Relaxed crystal structures

NiPdSi2 (Pmc21), relaxed in r2SCAN+rVV10:
{"group": "Pmc2_1", "cell": {"a": 3.356, "b": 5.872, "c": 5.364}, "sites": [["Ni", "2a", 0, 0.0556, 0], ["Pd", "2b", 0.5, 0.4336, 0.0086], ["Si", "2a", 0, 0.3046, 0.3318], ["Si", "2b", 0.5, 0.1516, 0.6859]]}

Ca2Ni2Cu (Immm), relaxed in r2SCAN+rVV10:
{"group": "Immm", "cell": {"a": 4.173, "b": 5.001, "c": 8.61}, "sites": [["Ca", "4i", 0, 0, 0.3048], ["Ni", "4g", 0, 0.2514, 0], ["Cu", "2b", 0, 0.5, 0.5]]}

RbNi4As3 (P4/mmm), relaxed in r2SCAN+rVV10:
{"group": "P4/mmm", "cell": {"a": 3.751, "c": 10.072}, "sites": [["Rb", "1a", 0, 0, 0], ["Ni", "4i", 0, 0.5, 0.36], ["As", "1b", 0, 0, 0.5], ["As", "2h", 0.5, 0.5, 0.2242]]}

RbNi4As3 (P4/mmm), relaxed in PBEsol:
{"group": "P4/mmm", "cell": {"a": 3.747, "c": 10.022}, "sites": [["Rb", "1a", 0, 0, 0], ["Ni", "4i", 0, 0.5, 0.3599], ["As", "1b", 0, 0, 0.5], ["As", "2h", 0.5, 0.5, 0.2232]]}

La2NiZn (P21/m), relaxed in r2SCAN+rVV10:
{"group": "P2_1/m", "cell": {"a": 6.072, "b": 4.589, "c": 7.613, "beta": 111.22}, "sites": [["La", "2e", 0.2068, 0.25, 0.4372], ["La", "2e", 0.2472, 0.25, 0.9289], ["Ni", "2e", 0.5632, 0.25, 0.278], ["Zn", "2e", 0.6585, 0.25, 0.7768]]}

Ca2Ni2Cu (Cmce), relaxed in r2SCAN+rVV10:
{"group": "Cmce", "cell": {"a": 5.025, "b": 9.611, "c": 7.467}, "sites": [["Ca", "8f", 0, 0.1584, 0.404], ["Ni", "8e", 0.25, 0.4111, 0.25], ["Cu", "4a", 0, 0, 0]]}
